Relaxed surfaces of SrScYTe4 (Pnma)

Miller indices refer to the conventional cell with roughly a = 13.2 Å, b = 4.3 Å, c = 15.7 Å. A slab's termination, or an adsorbate's site, needn't be the most stable one. Unless it was free, the lattice is the bulk crystal's, which may come from another functional.

A (100) slab (4 Sc, 4 Sr, 16 Te and 4 Y atoms), relaxed in r2SCAN:
28
Lattice="4.3369 0 0 0 15.7993 0 0 0 28.5171" pbc="T T F"
Te 3.253 2.808 8.058
Sr 1.084 5.197 8.349
Te 3.253 7.518 9.191
Te 1.084 14.586 9.384
Y 1.084 1.696 9.982
Sc 1.084 9.308 10.185
Te 3.253 11.118 10.52
Y 3.253 14.093 11.41
Te 1.084 4.556 11.487
Te 3.253 1.259 12.135
Sc 3.253 6.329 12.183
Te 1.084 8.27 12.756
Te 1.084 13.222 13.592
Sr 3.253 10.631 14.109
Sr 1.084 2.731 14.408
Te 3.253 5.323 14.925
Te 3.253 0.37 15.762
Sc 1.084 14.229 16.335
Te 1.084 9.158 16.382
Te 3.253 12.456 17.03
Y 1.084 6.194 17.107
Te 1.084 3.219 17.997
Sc 3.253 1.408 18.332
Y 3.253 9.595 18.535
Te 3.253 6.687 19.133
Te 1.084 15.417 19.326
Sr 3.253 13.097 20.168
Te 1.084 10.708 20.459

A (100) slab with CO added as an adsorbate (1 C, 1 O, 8 Sc, 8 Sr, 32 Te and 8 Y atoms), relaxed in r2SCAN with the first 28 atoms held:
58
Lattice="8.6738 0 0 0 15.7993 0 0 0 28.5171" pbc="T T F"
Te 3.253 2.808 6.808
Te 7.59 2.808 6.808
Sr 1.084 5.197 7.099
Sr 5.421 5.197 7.099
Te 3.253 7.518 7.941
Te 7.59 7.518 7.941
Te 1.084 14.586 8.134
Te 5.421 14.586 8.134
Y 1.084 1.696 8.732
Y 5.421 1.696 8.732
Sc 1.084 9.308 8.935
Sc 5.421 9.308 8.935
Te 3.253 11.118 9.27
Te 7.59 11.118 9.27
Te 1.084 4.556 10.237
Te 5.421 4.556 10.237
Y 3.253 14.093 10.16
Y 7.59 14.093 10.16
Te 3.253 1.259 10.885
Te 7.59 1.259 10.885
Sc 3.253 6.329 10.933
Sc 7.59 6.329 10.933
Te 1.084 8.27 11.506
Te 5.421 8.27 11.506
Te 1.084 13.222 12.342
Te 5.421 13.222 12.342
Sr 3.253 10.631 12.859
Sr 7.59 10.631 12.859
Sr 1.079 2.723 13.155
Sr 5.426 2.723 13.155
Te 3.253 5.316 13.675
Te 7.589 5.32 13.674
Te 3.253 0.374 14.512
Te 7.59 0.36 14.506
Te 1.081 9.169 15.133
Te 5.424 9.17 15.133
Sc 1.071 14.24 15.081
Sc 5.434 14.24 15.082
Te 3.253 12.469 15.777
Te 7.59 12.46 15.787
Y 1.086 6.208 15.851
Y 5.419 6.208 15.85
Te 1.107 3.234 16.741
Te 5.398 3.234 16.742
Sc 3.253 1.398 17.082
Sc 7.589 1.439 17.114
Y 3.252 9.61 17.282
Y 7.589 9.598 17.292
Te 3.253 6.701 17.878
Te 7.589 6.682 17.882
Te 1.091 15.426 18.088
Te 5.414 15.426 18.089
Sr 3.253 13.102 18.916
Sr 7.589 13.105 18.92
Te 1.083 10.716 19.21
Te 5.422 10.716 19.21
C 7.593 2.397 19.275
O 7.595 2.903 20.284

A (100) slab with CO added as an adsorbate (1 C, 1 O, 8 Sc, 8 Sr, 32 Te and 8 Y atoms), relaxed in r2SCAN with the first 28 atoms held:
58
Lattice="8.6738 0 0 0 15.7993 0 0 0 28.5171" pbc="T T F"
Te 3.253 2.808 6.808
Te 7.59 2.808 6.808
Sr 1.084 5.197 7.099
Sr 5.421 5.197 7.099
Te 3.253 7.518 7.941
Te 7.59 7.518 7.941
Te 1.084 14.586 8.134
Te 5.421 14.586 8.134
Y 1.084 1.696 8.732
Y 5.421 1.696 8.732
Sc 1.084 9.308 8.935
Sc 5.421 9.308 8.935
Te 3.253 11.118 9.27
Te 7.59 11.118 9.27
Te 1.084 4.556 10.237
Te 5.421 4.556 10.237
Y 3.253 14.093 10.16
Y 7.59 14.093 10.16
Te 3.253 1.259 10.885
Te 7.59 1.259 10.885
Sc 3.253 6.329 10.933
Sc 7.59 6.329 10.933
Te 1.084 8.27 11.506
Te 5.421 8.27 11.506
Te 1.084 13.222 12.342
Te 5.421 13.222 12.342
Sr 3.253 10.631 12.859
Sr 7.59 10.631 12.859
Sr 1.085 2.729 13.157
Sr 5.42 2.729 13.157
Te 3.253 5.32 13.673
Te 7.59 5.319 13.672
Te 3.253 0.366 14.508
Te 7.59 0.368 14.509
Te 1.081 9.158 15.131
Te 5.424 9.158 15.131
Sc 1.08 14.225 15.085
Sc 5.425 14.225 15.085
Te 3.253 12.453 15.777
Te 7.59 12.457 15.786
Y 1.082 6.193 15.855
Y 5.423 6.193 15.855
Te 1.083 3.219 16.745
Te 5.422 3.219 16.745
Sc 3.253 1.409 17.073
Sc 7.59 1.408 17.075
Y 3.253 9.587 17.273
Y 7.59 9.603 17.291
Te 3.253 6.682 17.879
Te 7.59 6.691 17.881
Te 1.087 15.421 18.072
Te 5.419 15.421 18.072
Sr 3.253 13.103 18.906
Sr 7.59 13.116 18.96
Te 1.092 10.702 19.208
Te 5.413 10.702 19.208
C 7.588 12.155 21.66
O 7.587 11.597 22.638
